Relaxed surfaces of RbZn4SbTe3O16 (P2/m)

Miller indices refer to the conventional cell with roughly a = 10.5 Å, b = 6.1 Å, c = 10.5 Å, beta = 90.2°. A slab's termination, or an adsorbate's site, needn't be the most stable one. Unless it was free, the lattice is the bulk crystal's, which may come from another functional.

A (100) slab (64 O, 4 Rb, 4 Sb, 12 Te and 16 Zn atoms), relaxed in PBEsol:
100
Lattice="10.4817 0 0 0 12.2597 0 0 0 26.4347" pbc="T T F"
Rb 5.255 0 8.335
O 8.548 1.529 8.51
O 8.551 4.556 8.485
O 8.551 7.704 8.485
O 8.548 10.731 8.51
O 0.235 6.13 9.249
O 0.279 0 9.264
O 0.279 3.059 9.305
O 0.279 9.201 9.305
O 2.876 0 9.742
Te 8.909 0 9.728
Zn 1.493 1.522 9.717
O 2.884 3.044 9.749
Te 8.904 3.068 9.746
Zn 1.494 4.606 9.67
O 2.809 6.13 9.722
Te 8.859 6.13 9.671
Zn 1.494 7.653 9.67
O 2.884 9.216 9.749
Te 8.904 9.191 9.746
Zn 1.493 10.737 9.717
O 7.093 0 10.315
O 7.066 6.13 10.265
O 7.112 3.035 10.364
O 7.112 9.225 10.364
O 9.267 1.503 11.01
O 9.229 4.623 10.991
O 9.229 7.637 10.991
O 9.267 10.757 11.01
O 4.67 1.57 11.32
O 4.659 4.541 11.328
O 4.659 7.719 11.328
O 4.67 10.69 11.32
Sb 3.395 0 11.648
Te 3.359 3.063 11.603
Zn 6.711 4.602 11.613
Sb 3.399 6.13 11.578
Zn 6.711 7.658 11.613
Te 3.359 9.196 11.603
Zn 6.731 1.536 11.704
Zn 6.731 10.724 11.704
O 2.05 1.56 11.802
O 2.054 4.547 11.787
O 2.054 7.712 11.787
O 2.05 10.7 11.802
O 6.862 0 12.939
O 6.837 6.13 12.885
O 6.821 3.087 12.975
O 6.821 9.173 12.975
Rb 0 6.13 13.177
Rb 0 0 13.257
O 3.645 0 13.549
O 3.66 3.043 13.459
O 3.62 6.13 13.495
O 3.66 9.217 13.459
O 8.428 1.582 14.647
O 8.431 4.57 14.633
O 8.431 7.69 14.633
O 8.428 10.677 14.647
Zn 3.751 4.594 14.73
Zn 3.751 7.666 14.73
Zn 3.77 1.528 14.822
Te 7.123 3.067 14.832
Sb 7.087 6.13 14.787
Te 7.123 9.193 14.832
Zn 3.77 10.732 14.822
Sb 7.083 0 14.857
O 5.822 1.589 15.106
O 5.812 4.56 15.115
O 5.812 7.7 15.115
O 5.822 10.67 15.106
O 1.253 1.507 15.443
O 1.215 4.627 15.425
O 1.215 7.632 15.425
O 1.253 10.753 15.443
O 3.37 3.095 16.07
O 3.389 6.13 16.12
O 3.37 9.165 16.07
O 3.416 0 16.169
O 7.673 0 16.712
Te 1.578 3.061 16.689
O 7.598 3.086 16.685
Zn 8.989 4.607 16.718
Te 1.573 6.13 16.707
O 7.606 6.13 16.693
Zn 8.989 7.652 16.718
Te 1.578 9.198 16.689
O 7.598 9.173 16.685
Te 1.623 0 16.764
Zn 8.987 1.523 16.765
Zn 8.987 10.736 16.765
O 10.202 3.071 17.13
O 10.202 9.189 17.13
O 10.247 0 17.186
O 10.203 6.13 17.171
O 1.931 1.574 17.949
O 1.934 4.601 17.925
O 1.934 7.659 17.925
O 1.931 10.686 17.949
Rb 5.226 6.13 18.1

A (001) slab (64 O, 4 Rb, 4 Sb, 12 Te and 16 Zn atoms), relaxed in PBEsol:
100
Lattice="10.5356 0 0 0 12.2597 0 0 0 26.3808" pbc="T T F"
Rb 5.515 0 8.204
O 8.656 4.517 8.432
O 8.656 7.743 8.432
O 8.647 1.562 8.467
O 8.647 10.698 8.467
O 0.395 0 9.34
O 0.312 3.057 9.321
O 0.333 6.13 9.319
O 0.312 9.203 9.321
Sb 8.92 6.13 9.62
Sb 8.994 0 9.698
Zn 1.476 1.539 9.721
Te 8.95 3.067 9.696
Zn 1.455 4.603 9.681
Zn 1.455 7.657 9.681
Te 8.95 9.193 9.696
Zn 1.476 10.721 9.721
O 3.048 0 9.78
O 2.902 3.051 9.805
O 2.942 6.13 9.774
O 2.902 9.208 9.805
O 7.107 0 10.319
O 7.104 3.035 10.257
O 7.071 6.13 10.268
O 7.104 9.225 10.257
O 9.255 1.57 11.022
O 9.218 4.558 10.993
O 9.218 7.702 10.993
O 9.255 10.689 11.022
O 4.716 1.557 11.365
O 4.696 4.574 11.362
O 4.696 7.686 11.362
O 4.716 10.703 11.365
Zn 6.872 4.6 11.486
Zn 6.872 7.66 11.486
Te 3.47 0 11.628
Zn 6.931 1.536 11.575
Te 3.403 3.065 11.631
Te 3.446 6.13 11.582
Te 3.403 9.195 11.631
Zn 6.931 10.724 11.575
O 2.115 1.492 11.808
O 2.108 4.611 11.808
O 2.108 7.649 11.808
O 2.115 10.767 11.808
O 6.863 0 12.936
O 6.879 3.081 12.897
O 6.836 6.13 12.898
O 6.879 9.179 12.897
Rb 10.509 6.13 13.141
Rb 0.027 0 13.24
O 3.673 6.13 13.445
O 3.7 0 13.483
O 3.657 3.049 13.484
O 3.657 9.211 13.484
O 8.428 1.519 14.573
O 8.421 4.637 14.573
O 8.421 7.622 14.573
O 8.428 10.741 14.573
Te 7.133 3.065 14.75
Te 7.133 9.194 14.75
Te 7.09 0 14.799
Zn 3.605 4.594 14.806
Te 7.065 6.13 14.753
Zn 3.605 7.666 14.806
Zn 3.664 1.53 14.894
Zn 3.664 10.73 14.894
O 5.84 1.556 15.019
O 5.82 4.573 15.016
O 5.82 7.686 15.016
O 5.84 10.704 15.019
O 1.317 1.572 15.388
O 1.28 4.56 15.359
O 1.28 7.7 15.359
O 1.317 10.688 15.388
O 3.465 0 16.113
O 3.431 3.095 16.124
O 3.429 6.13 16.062
O 3.431 9.165 16.124
O 7.594 0 16.607
O 7.633 3.078 16.576
O 7.487 6.13 16.601
O 7.633 9.181 16.576
Zn 9.081 1.527 16.7
Te 1.586 3.063 16.685
Zn 9.06 4.591 16.659
Sb 1.541 6.13 16.682
Zn 9.06 7.668 16.659
Te 1.586 9.197 16.685
Zn 9.081 10.733 16.7
Sb 1.615 0 16.761
O 10.14 6.13 17.041
O 10.203 0 17.062
O 10.224 3.073 17.06
O 10.224 9.186 17.06
O 1.879 1.613 17.948
O 1.889 4.568 17.914
O 1.889 7.692 17.914
O 1.879 10.646 17.948
Rb 5.021 6.13 18.177

A (10-1) slab (64 O, 4 Rb, 4 Sb, 12 Te and 16 Zn atoms), relaxed in PBEsol:
100
Lattice="6.1298 0 0 0 14.7647 0 0 0 32.607" pbc="T T F"
O 1.557 9.303 7.909
O 4.573 9.303 7.909
O 0 6.948 8.122
O 3.065 6.916 8.193
Te 0 8.643 8.94
Te 3.065 8.63 9
Zn 1.531 5.879 9.103
Zn 4.599 5.879 9.103
O 3.065 4.791 9.709
O 0 4.85 9.692
O 0 10.217 10.021
O 1.51 7.925 10.129
O 4.62 7.925 10.129
O 3.065 10.21 10.068
O 1.585 2.583 10.59
O 4.545 2.583 10.59
Sb 0 3.656 11.242
Zn 1.521 10.822 11.169
Zn 4.609 10.822 11.169
Te 3.065 3.671 11.274
O 1.569 4.781 12.035
O 4.561 4.781 12.035
O 0 11.785 12.145
O 3.065 11.785 12.18
Rb 0 7.178 12.547
Rb 0 14.742 12.597
O 0 2.736 12.992
O 3.065 2.74 12.963
O 1.567 9.755 13.054
O 4.563 9.755 13.054
Te 3.065 10.821 13.832
Sb 0 10.833 13.869
Zn 1.532 3.56 13.997
Zn 4.598 3.56 13.997
O 1.58 11.95 14.543
O 4.55 11.95 14.543
O 3.065 4.55 14.934
O 0 4.546 14.953
O 1.502 6.838 15.03
O 4.628 6.838 15.03
O 1.55 1.943 15.449
O 4.58 1.943 15.449
O 0 9.687 15.413
O 3.065 9.741 15.371
O 0 14.406 15.469
O 3.065 14.365 15.564
Te 3.065 6.06 16.039
Te 0 6.036 16.096
Zn 1.532 13.155 16.241
Zn 4.597 13.155 16.241
Zn 1.532 8.877 16.366
Zn 4.597 8.877 16.366
Te 0 1.231 16.511
Te 3.065 1.208 16.568
O 3.065 7.667 17.043
O 0 7.626 17.138
O 1.55 5.324 17.158
O 4.58 5.324 17.158
O 0 12.346 17.194
O 3.065 12.291 17.236
O 1.502 0.429 17.577
O 4.628 0.429 17.577
O 0 2.721 17.654
O 3.065 2.717 17.673
O 1.58 10.082 18.064
O 4.55 10.082 18.064
Zn 1.532 3.708 18.61
Zn 4.598 3.708 18.61
Sb 0 11.199 18.738
Te 3.065 11.211 18.775
O 0 4.532 19.615
O 3.065 4.527 19.644
O 1.567 12.278 19.553
O 4.563 12.278 19.553
Rb 0 7.291 20.01
Rb 0 0.089 20.06
O 3.065 10.247 20.427
O 0 10.247 20.462
O 1.569 2.487 20.572
O 4.561 2.487 20.572
Te 3.065 3.596 21.333
Sb 0 3.612 21.365
Zn 1.521 11.21 21.438
Zn 4.609 11.21 21.438
O 1.585 4.684 22.017
O 4.545 4.684 22.017
O 3.065 11.822 22.539
O 1.51 14.107 22.478
O 4.62 14.107 22.478
O 0 11.815 22.586
O 0 2.417 22.915
O 3.065 2.476 22.898
Zn 1.531 1.388 23.504
Zn 4.599 1.388 23.504
Te 3.065 13.402 23.607
Te 0 13.389 23.667
O 3.065 0.351 24.414
O 0 0.319 24.485
O 1.557 12.729 24.698
O 4.573 12.729 24.698

A (111) slab (96 O, 6 Rb, 6 Sb, 18 Te and 24 Zn atoms), relaxed in PBEsol with the first 73 atoms held:
150
Lattice="12.1425 0 0 -2.9764 11.8201 0 0 0 31.278" pbc="T T F"
Te 7.727 1.878 12.23
O 2.982 3.445 12.303
Zn 5.09 10.182 12.252
O -0.416 10.407 12.46
O 1.088 8.184 12.632
O 5.837 2.403 12.654
O 10.377 4.438 12.666
O 7.436 0.145 12.921
O 0.419 2.775 12.915
Te 7.773 8.421 12.915
Zn 8.446 4.787 13.218
Zn -0.831 8.236 13.344
O 3.139 1.107 13.595
O 7.23 10.222 13.595
Te -0.176 4.543 13.656
O 1.829 10.58 13.83
O 6.549 4.864 13.922
O 9.372 8.554 13.896
O 8.071 2.585 14.041
O 4.67 9.67 14.227
Zn 2.527 2.839 14.307
Sb -0.074 11.16 14.34
O -0.679 6.378 14.359
Sb 6.146 3.06 14.575
O 6.75 7.842 14.556
Zn 3.545 11.381 14.608
O 1.401 4.55 14.687
O -1.999 11.635 14.873
O 8.843 5.666 15.018
O -0.478 9.356 14.993
O 4.243 3.639 15.084
O 5.91 1.292 15.319
O 10.984 3.998 15.319
Te 6.248 9.677 15.259
Zn 6.903 5.984 15.57
Zn -2.374 9.432 15.696
O 1.612 2.254 15.994
Te 10.441 5.799 16
O 5.653 11.445 15.999
O 7.837 9.782 16.248
O 4.984 6.035 16.282
O 0.234 11.817 16.26
O 6.487 3.812 16.454
O 3.089 10.774 16.611
Te 1.321 0.521 16.685
Zn 0.981 4.038 16.662
O 9.897 7.593 16.747
Rb 9.048 2.4 16.815
Rb 1.489 8.31 16.815
Te 4.632 4.278 16.946
O 5.223 9.026 16.884
Zn 4.972 0.762 16.968
O -0.112 5.845 17.019
O 11.609 0.987 17.176
O -2.007 10.584 17.348
O 2.743 4.802 17.37
O 7.282 6.838 17.382
O 4.342 2.545 17.637
O 9.467 5.174 17.631
Te 4.679 10.82 17.631
Zn 5.351 7.187 17.934
Zn 8.217 10.635 18.06
O 7.112 0.802 18.311
O 0.044 3.507 18.311
Te 8.872 6.942 18.372
O 1.711 1.16 18.546
O 3.455 7.264 18.638
O 6.277 10.954 18.612
O 4.976 4.984 18.757
O 4.552 0.249 18.943
Zn -0.568 5.239 19.023
Sb -0.192 1.739 19.056
O 8.369 8.778 19.075
O 1.216 1.809 7.99
O 3.18 10.497 8.693
Te 2.834 2.422 8.782
Zn -0.414 1.867 8.921
O 9.772 2.32 9.142
O 8.002 7.689 9.255
O 4.815 8.076 9.316
O 11.148 0.106 9.482
Sb 3.099 8.831 9.635
Zn 5.691 0.217 9.701
O 4.421 1.746 9.748
O 2.383 4.125 9.721
O 9.625 5.531 9.833
O 2.288 7.087 9.77
Zn 6.492 8.768 9.902
Sb 9.372 0.605 10.015
O 1.093 9.392 10.202
O -0.229 3.353 10.276
O 7.398 1.184 10.359
O 5.909 10.602 10.427
Te 9.257 7.183 10.535
O 1.945 1.722 10.555
Zn 9.956 3.774 10.654
Zn 0.767 7.163 10.909
O -1.16 7.547 11.228
Te 1.384 3.457 11.276
O 8.753 9.016 11.363
O 1.86 11.711 11.431
O 8.12 3.614 11.54
Rb 4.639 5.817 11.514
O 3.322 9.401 11.587
O 9.588 1.339 11.84
Zn 3.988 1.632 11.853
O 6.167 8.356 11.913
O 0.827 5.246 12.021
Te 1.444 9.955 11.991
Rb -2.877 11.795 12.125
O 8.268 6.606 12.164
Zn 3.452 1.99 19.255
Sb 3.081 5.419 19.277
O -1.597 6.949 19.305
O 3.674 10.219 19.29
O 9.97 2.317 19.465
O 8.544 11.787 19.712
O 1.196 6.027 19.808
O 5.745 8.054 19.797
Te 6.132 0.232 19.995
O 7.97 6.383 19.976
O 2.799 3.614 20.085
Zn 3.888 8.357 20.283
Zn 6.688 11.609 20.525
O 5.463 1.987 20.723
O 7.792 0.42 20.896
O 10.75 4.77 20.936
Te 7.397 8.217 20.854
O -0.003 2.435 20.958
O 3.451 5.966 21.15
Te 10.261 2.95 21.237
Zn 10.288 6.717 21.273
O 7.184 9.981 21.411
Rb 6.25 4.76 21.472
O 2.394 8.36 21.521
Te 1.537 6.712 21.634
O 2.301 11.415 21.584
O 9.076 8.076 21.788
O 8.567 3.425 21.894
Zn 2.881 4.046 22.035
O -0.15 7.348 21.993
Rb -2.097 10.828 22.065
O 9.976 1.278 22.162
O 6.525 7.334 22.228
Te 4.799 1.354 22.533
Zn 7.984 1.603 22.47
O 4.31 3.151 22.841
O 1.555 5.249 22.79
O 3.229 0.596 23.006
O 6.384 1.416 23.509

A (11-1) slab (96 O, 6 Rb, 6 Sb, 18 Te and 24 Zn atoms), relaxed in PBEsol with the first 72 atoms held:
150
Lattice="12.1425 0 0 3.2126 11.7581 0 0 0 31.1527" pbc="T T F"
O 2.117 4.686 12.343
Te 7.51 1.333 12.42
O 6.512 10.717 12.383
O 12.099 2.889 12.617
O 3.891 9.762 12.56
O 9.171 6.594 12.691
O 6.608 5.702 12.863
O 2.125 7.299 12.978
Zn 8.453 10.969 12.967
O 9.4 1.361 13.094
Te 4.914 11.424 13.075
O 12.026 5.69 13.318
Te 7.582 7.385 13.336
Zn 4.043 7.839 13.445
O 10.371 11.51 13.434
O 2.676 1.348 13.548
O 12.255 0.457 13.721
O 9.327 4.162 13.795
O 8.605 9.047 13.852
Te 1.773 5.717 13.992
O 5.984 8.092 14.029
O 7.166 2.365 14.068
Zn 12.71 2.426 14.431
Zn 10.265 5.801 14.354
O 4.86 0.155 14.734
O 3.628 5.833 14.658
Sb 9.091 2.509 14.768
O 1.483 4.128 14.969
O 5.458 10.952 14.961
O 10.685 7.691 15.122
O 8.125 6.855 15.188
Zn 6.792 0.389 15.344
O 3.69 8.493 15.327
Te 3.271 0.887 15.409
O 10.994 2.572 15.537
Rb 6.189 4.7 15.576
O 13.526 6.829 15.616
Rb 13.867 10.579 15.576
Te 9.107 8.514 15.744
O 8.688 0.908 15.825
Zn 5.586 9.011 15.809
O 1.693 1.709 16.031
O 4.253 2.546 15.965
O 10.895 5.273 16.184
O 10.132 10.207 16.192
Sb 3.287 6.892 16.384
O 7.518 9.246 16.419
O 8.75 3.567 16.494
Zn 11.81 6.975 16.722
Zn 2.113 3.599 16.799
O 6.394 1.309 17.124
O 5.212 7.036 17.084
Te 10.605 3.684 17.161
O 3.773 0.354 17.301
O 3.05 5.239 17.358
O 12.266 8.944 17.432
O 9.702 8.053 17.604
Zn 8.334 1.561 17.708
O 5.219 9.649 17.719
Te 4.796 2.016 17.816
O 12.494 3.711 17.835
O 2.978 8.04 18.058
Te 10.677 9.735 18.077
O 10.253 2.102 18.175
Zn 7.138 10.19 18.186
O 5.77 3.698 18.289
O 3.206 2.807 18.462
O 12.422 6.512 18.536
O 11.699 11.397 18.593
Te 4.868 8.067 18.733
O 10.261 4.715 18.809
O 9.078 10.442 18.77
O 5.74 4.572 7.666
O 11.678 4.657 7.888
O 9.008 3.791 8.431
O 3.048 3.907 8.42
O 6.849 1.14 8.702
Zn 7.351 4.644 8.66
Te 4.333 5.227 8.727
Zn 13.488 4.987 8.771
O 2.899 6.446 8.849
Te 10.759 3.683 9.168
O 5.567 6.782 9.196
O 4.133 0.166 9.421
Zn 8.477 1.711 9.533
O 10.417 1.887 9.53
O 4.813 9.833 9.705
O 12.591 3.412 9.985
Sb 5.933 0.16 10.053
O 7.559 5.418 10.402
O 14.344 8.835 10.424
Zn 6.56 10.476 10.405
O 4.896 4.647 10.49
O 12.874 6.039 10.465
Te 3.326 10.254 10.73
Rb 3.109 2.377 10.832
O 10.44 4.618 10.85
O 7.939 0.185 10.913
Zn 2.433 6.959 10.929
O 14.048 11.431 10.94
Te 5.975 6.292 11.023
O 8.805 10.263 11
O 1.233 0.211 11.287
O 7.947 2.818 11.303
O 7 7.908 11.5
Sb 12.377 4.554 11.647
O 5.666 1.291 11.732
O 4.354 6.985 11.675
Rb 11.333 8.806 11.756
Zn 11.198 1.246 12.035
Zn 8.627 4.601 11.968
Zn 13.322 8.155 19.118
Zn 3.751 4.8 19.185
Rb 1.045 0.595 19.396
O 6.712 8.109 19.42
O 8.024 2.416 19.478
Sb 12.143 4.847 19.505
O 5.378 1.492 19.652
O 4.431 6.583 19.85
O 11.145 9.19 19.865
Te 6.403 3.108 20.13
Zn 9.945 2.442 20.224
O 4.439 9.215 20.239
O 13.685 9.728 20.213
O 6.786 10.896 20.153
O 1.938 4.782 20.303
Rb 9.269 7.024 20.32
Te 12.264 10.905 20.423
O 10.176 0.566 20.729
O 11.647 3.362 20.688
O 7.482 4.753 20.662
Zn 9.031 10.683 20.748
O 4.819 3.983 20.751
Sb 6.445 9.24 21.1
O 11.929 5.989 21.167
O 10.777 11.326 21.448
O 14.104 7.514 21.622
Zn 3.901 7.69 21.62
O 8.245 9.235 21.731
O 6.811 2.619 21.956
Te 1.619 5.718 21.985
O 9.479 2.955 22.303
Te 8.045 4.174 22.426
Zn 11.032 4.413 22.382
Zn 5.027 4.757 22.492
O 5.529 8.261 22.451
O 9.33 5.494 22.732
O 3.37 5.61 22.722
O 12.843 4.744 23.265
O 6.638 4.829 23.486

A (101) slab (64 O, 4 Rb, 4 Sb, 12 Te and 16 Zn atoms), relaxed in PBEsol:
100
Lattice="6.1298 0 0 0 14.9576 0 0 0 32.5059" pbc="T T F"
O 1.601 1.926 7.906
O 4.529 1.926 7.906
O 0 14.425 8.145
O 3.065 14.461 8.139
Sb 0 1.264 8.916
Te 3.065 1.232 8.975
Zn 1.525 13.52 9.041
Zn 4.605 13.52 9.041
O 0 12.345 9.703
O 3.065 12.373 9.712
O 1.568 0.519 10.129
O 4.562 0.519 10.129
O 3.065 2.838 10.069
O 0 2.867 10.09
O 1.545 10.174 10.606
O 4.585 10.174 10.606
Zn 1.53 3.401 11.094
Zn 4.6 3.401 11.094
Te 0 11.257 11.249
Te 3.065 11.293 11.265
O 1.505 12.384 11.996
O 4.625 12.384 11.996
O 3.065 4.404 12.184
O 0 4.499 12.231
Rb 0 14.816 12.503
Rb 0 7.531 12.646
O 0 10.322 12.912
O 3.065 10.403 12.942
O 1.502 2.442 13.091
O 4.627 2.442 13.091
Te 3.065 3.503 13.84
Te 0 3.549 13.861
Zn 1.534 11.162 14.093
Zn 4.596 11.162 14.093
O 1.553 4.636 14.545
O 4.577 4.636 14.545
O 0 12.163 14.857
O 3.065 12.194 14.92
O 1.567 14.524 15.017
O 4.563 14.524 15.017
O 3.065 2.427 15.37
O 0 2.459 15.384
O 0 7.121 15.416
O 3.065 7.152 15.42
O 1.579 9.503 15.358
O 4.551 9.503 15.358
Te 3.065 13.71 16.033
Sb 0 13.672 16.051
Zn 1.529 6.06 16.184
Zn 4.601 6.06 16.184
Zn 1.529 1.457 16.321
Zn 4.601 1.457 16.321
Sb 0 8.802 16.455
Te 3.065 8.765 16.472
O 0 0.396 17.09
O 3.065 0.365 17.086
O 0 5.058 17.122
O 3.065 5.09 17.136
O 1.579 12.972 17.148
O 4.551 12.972 17.148
O 1.567 7.95 17.489
O 4.563 7.95 17.489
O 0 10.311 17.648
O 3.065 10.28 17.586
O 1.553 2.88 17.961
O 4.577 2.88 17.961
Zn 1.534 11.312 18.413
Zn 4.596 11.312 18.413
Te 0 3.967 18.645
Te 3.065 4.014 18.666
O 1.502 5.074 19.415
O 4.627 5.074 19.415
O 3.065 12.072 19.564
O 0 12.152 19.594
Rb 0 14.944 19.86
Rb 0 7.658 20.003
O 0 3.018 20.275
O 3.065 3.113 20.322
O 1.505 10.091 20.51
O 4.625 10.091 20.51
Te 3.065 11.182 21.241
Te 0 11.218 21.257
Zn 1.53 4.116 21.412
Zn 4.6 4.116 21.412
O 1.545 12.3 21.9
O 4.585 12.3 21.9
O 0 4.649 22.416
O 3.065 4.678 22.437
O 1.568 6.997 22.377
O 4.562 6.997 22.377
O 0 10.129 22.803
O 3.065 10.101 22.794
Te 3.065 6.285 23.531
Zn 1.525 8.954 23.464
Zn 4.605 8.954 23.464
Sb 0 6.252 23.59
O 0 8.049 24.361
O 3.065 8.014 24.366
O 1.601 5.59 24.6
O 4.529 5.59 24.6

A (011) slab (64 O, 4 Rb, 4 Sb, 12 Te and 16 Zn atoms), relaxed in PBEsol with the first 42 atoms held:
100
Lattice="10.5356 0 0 -0.1361 12.1418 0 0 0 27.514" pbc="T T F"
Sb 1.561 2.92 11.629
O 7.513 2.949 11.646
O 10.18 3.135 11.755
Te 3.227 9.261 11.787
O 8.415 0.395 11.893
Zn 1.443 6.538 11.968
Zn 3.738 0.644 12.069
O 5.851 0.796 12.185
O 1.396 0.993 12.319
O 6.705 10.334 12.415
Rb 5.2 4.524 12.567
O 3.559 10.854 12.719
O 9.003 8.054 12.815
O 4.548 8.251 12.949
Zn 6.661 8.403 13.066
Zn 8.957 2.509 13.166
O 1.984 8.652 13.241
Te 7.036 11.928 13.347
O 0.22 5.912 13.38
O 2.887 6.098 13.488
Sb 8.839 6.127 13.505
O 1.829 3.232 13.641
O 6.929 6.509 13.729
O 3.444 1.008 14.062
O 8.57 4.221 14.22
Te 1.572 1.339 14.256
O 7.61 1.368 14.273
O 10.245 1.609 14.413
Te 3.284 7.692 14.421
Zn 1.443 4.989 14.617
O 8.279 10.959 14.591
Zn 3.602 11.235 14.722
O 5.715 11.41 14.797
O 1.26 11.624 14.903
O 6.677 8.8 15.068
Rb 10.399 9.047 15.213
O 3.586 9.294 15.358
O 9.003 6.47 15.523
O 4.548 6.684 15.629
Zn 6.661 6.86 15.704
Zn 8.957 0.963 15.809
O 1.984 7.135 15.835
O 1.829 11.733 8.079
O 3.113 3.659 8.317
O 1.823 6.071 8.273
O 2.667 9.162 8.25
O 10.194 4.452 8.825
Te 1.523 4.383 8.981
Zn 1.857 7.714 9.204
Te 2.879 10.772 9.208
O 8.455 1.911 9.432
Zn 3.793 2.194 9.463
Rb 10.084 11.996 9.597
O 5.707 2.273 9.679
O 1.287 2.51 9.71
O 6.761 11.823 9.699
O 3.725 0.221 9.995
O 8.954 9.469 10.104
Zn 9.125 3.541 10.201
O 4.375 9.785 10.311
O 0.152 7.377 10.48
Zn 7.056 10.122 10.476
Te 7.059 1.365 10.586
O 1.806 10.195 10.741
O 1.841 4.81 10.894
O 2.798 7.6 10.941
Te 8.888 7.78 10.919
O 6.977 8.09 10.968
O 3.461 2.553 11.43
O 8.608 5.876 11.457
O 0.108 4.207 15.853
Te 6.986 10.406 16.011
Te 8.812 4.614 16.139
O 1.831 1.723 16.233
O 6.916 4.901 16.303
O 2.509 4.652 16.609
Rb 5.382 1.897 16.655
O 8.506 2.75 16.789
O 3.309 11.574 16.83
Sb 1.366 11.859 16.885
O 7.399 12.047 16.888
O 8.3 9.435 17.09
Te 3.4 6.216 17.164
O 10.22 0.248 17.277
Zn 1.091 3.332 17.27
Zn 3.033 9.486 17.273
O 5.784 9.9 17.508
O 1.199 10.08 17.541
O 6.837 7.198 17.704
O 9.126 5.028 17.964
O 4.628 5.282 18.163
O 3.303 7.766 18.18
Zn 6.627 5.335 18.311
Te 7.139 8.954 18.646
Zn 8.628 11.901 18.569
Sb 8.85 3.096 18.804
O 0.233 3.003 18.909
O 7.237 3.924 19.435
O 8.402 1.38 19.466
O 7.996 10.4 19.541
